Relaxed surfaces of ScCo2Si2 (I4/mmm)

Miller indices refer to the conventional cell with roughly a = 3.7 Å, c = 9.5 Å. A slab's termination, or an adsorbate's site, needn't be the most stable one. Unless it was free, the lattice is the bulk crystal's, which may come from another functional.

A (001) slab (6 Co, 3 Sc and 6 Si atoms), relaxed in PBEsol with the first 5 atoms held:
15
Lattice="3.7266 0 0 0 3.7266 0 0 0 28.0206" pbc="T T F"
Sc 1.863 1.863 12.218
Si 0 0 13.4
Co 1.863 0 14.601
Co 0 1.863 14.601
Si 1.863 1.863 15.803
Sc 0 0 7.858
Si 1.863 1.863 8.527
Co 1.863 0 9.819
Co 0 1.863 9.819
Si 0 0 11.059
Sc 0 0 16.961
Si 1.863 1.863 18.168
Co 1.863 0 19.33
Co 0 1.863 19.33
Si 0 0 20.477

A (001) slab (12 Co, 6 Sc and 12 Si atoms), relaxed in PBEsol:
30
Lattice="3.7266 0 0 0 7.4533 0 0 0 29.2026" pbc="T T F"
Sc 0 0 7.926
Si 1.863 1.925 8.566
Si 1.863 5.533 8.579
Co 1.863 0.006 9.842
Co 0 1.87 9.822
Co 0 5.588 9.833
Co 1.863 3.725 9.865
Si 0 0.007 11.033
Si 0 3.725 11.037
Sc 1.863 5.607 12.245
Sc 1.863 1.85 12.259
Si 0 0 13.394
Si 0 3.728 13.398
Co 0 1.862 14.605
Co 1.863 3.728 14.598
Co 0 5.592 14.598
Co 1.863 7.451 14.605
Si 1.863 1.862 15.805
Si 1.863 5.59 15.808
Sc 0 3.74 16.944
Sc 0 7.436 16.958
Si 1.863 1.865 18.165
Si 1.863 5.583 18.17
Co 0 1.865 19.338
Co 1.863 0.002 19.37
Co 1.863 3.72 19.38
Co 0 5.584 19.361
Si 0 0.057 20.624
Si 0 3.665 20.637
Sc 1.863 5.59 21.276

A (103) slab (12 Co, 6 Sc and 12 Si atoms), relaxed in PBEsol:
30
Lattice="3.7266 0 0 -1.8633 7.3469 0 0 0 28.2005" pbc="T T F"
Co 1.863 1.565 7.644
Si 0 6.685 7.698
Si 0 2.447 8.253
Sc 1.863 4.659 8.268
Co 0 0.153 8.634
Co 0 6.072 9.878
Si 0 3.859 10.185
Sc 1.863 1.693 10.411
Si 1.863 6.858 10.76
Co 1.863 4.652 11.086
Co 0 3.231 12.303
Si 0 1.034 12.573
Sc 0 6.186 12.872
Si 1.863 4.002 13.209
Co 1.863 1.807 13.503
Co 0 0.386 14.697
Si 1.863 5.538 14.992
Sc 0 3.354 15.329
Si 1.863 1.159 15.628
Co 0 6.309 15.897
Co 1.863 4.888 17.114
Si 1.863 2.681 17.441
Sc 0 0.499 17.79
Si 0 5.68 18.016
Co 0 3.467 18.323
Co 1.863 2.04 19.567
Sc 1.863 4.881 19.932
Si 0 7.092 19.948
Si 0 2.855 20.503
Co 0 0.628 20.557

A (105) slab (28 Co, 14 Sc and 28 Si atoms), relaxed in PBEsol:
70
Lattice="3.7266 0 0 0 20.9311 0 0 0 26.7836" pbc="T T F"
Si 1.863 2.221 7.584
Sc 0 0.241 7.833
Si 0 12.724 7.775
Co 0 14.896 8.036
Co 1.863 4.386 8.106
Co 0 2.78 8.703
Co 1.863 13.284 8.784
Si 0 5.109 8.876
Si 1.863 15.576 8.86
Si 0 9.307 9.273
Si 1.863 19.738 9.252
Sc 1.863 7.211 9.403
Sc 0 17.668 9.384
Co 1.863 1.067 9.574
Co 0 11.52 9.59
Co 1.863 9.856 10.384
Co 0 20.345 10.412
Si 0 1.641 10.616
Si 1.863 12.066 10.625
Sc 1.863 3.849 10.773
Sc 0 14.336 10.782
Si 0 6.012 11.09
Si 1.863 16.49 11.073
Co 0 8.23 11.28
Co 1.863 18.716 11.264
Co 0 17.036 12.131
Co 1.863 6.572 12.151
Si 1.863 8.792 12.325
Si 0 19.244 12.354
Sc 1.863 0.504 12.519
Sc 0 10.985 12.573
Si 0 2.722 12.711
Si 1.863 13.174 12.718
Co 0 4.918 13.002
Co 1.863 15.38 12.989
Co 1.863 3.256 13.781
Co 0 13.725 13.795
Si 1.863 5.452 14.073
Si 0 15.931 14.066
Sc 1.863 18.12 14.21
Sc 0 7.67 14.265
Si 1.863 9.861 14.429
Si 0 20.314 14.459
Co 0 1.602 14.632
Co 1.863 12.07 14.652
Co 0 10.389 15.519
Co 1.863 20.875 15.503
Si 1.863 2.163 15.693
Si 0 12.616 15.71
Sc 0 4.325 16.011
Sc 1.863 14.769 16.001
Si 1.863 6.533 16.168
Si 0 17.039 16.159
Co 1.863 8.76 16.372
Co 0 19.249 16.4
Co 0 7.107 17.21
Co 1.863 17.586 17.194
Sc 0 0.963 17.381
Sc 1.863 11.437 17.4
Si 0 9.368 17.531
Si 1.863 19.799 17.511
Si 1.863 3.065 17.908
Si 0 13.529 17.924
Co 0 15.821 18
Co 1.863 5.395 18.08
Co 0 3.788 18.678
Co 1.863 14.21 18.747
Sc 1.863 7.934 18.951
Si 1.863 16.381 19.008
Si 0 5.953 19.199

A (104) slab (22 Co, 11 Sc and 22 Si atoms), relaxed in PBEsol with the first 20 atoms held:
55
Lattice="3.7266 0 0 0 17.6953 0 0 0 25.9611" pbc="T T F"
Co 0 7.992 11.474
Si 0 10.209 11.483
Sc 1.863 12.416 11.474
Si 0 14.623 11.466
Co 0 16.84 11.474
Sc 0 1.999 12.479
Si 1.863 4.205 12.47
Co 1.863 6.422 12.479
Co 1.863 15.27 12.479
Si 1.863 17.487 12.487
Co 0 4.853 13.483
Si 0 7.07 13.491
Sc 1.863 9.277 13.483
Si 0 11.483 13.474
Co 0 13.7 13.483
Si 1.863 1.066 14.478
Co 1.863 3.283 14.487
Co 1.863 12.131 14.487
Si 1.863 14.348 14.495
Sc 0 16.555 14.487
Si 0 3.225 7.395
Co 0 5.428 7.681
Sc 1.863 1.28 7.825
Si 1.863 6.231 8.367
Si 1.863 10.48 8.431
Co 1.863 3.891 8.457
Co 1.863 12.689 8.647
Sc 0 8.385 8.704
Si 0 13.449 9.392
Si 0 17.676 9.375
Co 0 2.265 9.484
Co 0 11.145 9.467
Sc 1.863 15.621 9.676
Sc 0 5.154 10.405
Co 1.863 0.698 10.46
Si 1.863 2.938 10.472
Si 1.863 7.337 10.477
Co 1.863 9.57 10.489
Co 0 1.698 15.467
Si 0 3.927 15.484
Si 0 8.358 15.489
Co 0 10.584 15.51
Sc 1.863 6.099 15.557
Sc 0 13.33 16.273
Co 1.863 0.125 16.494
Co 1.863 8.993 16.468
Si 1.863 11.225 16.558
Si 1.863 15.511 16.575
Sc 1.863 2.873 17.26
Co 0 16.285 17.312
Co 0 7.312 17.437
Si 0 0.8 17.545
Si 0 5.017 17.608
Co 1.863 5.785 18.344
Si 1.863 7.969 18.39
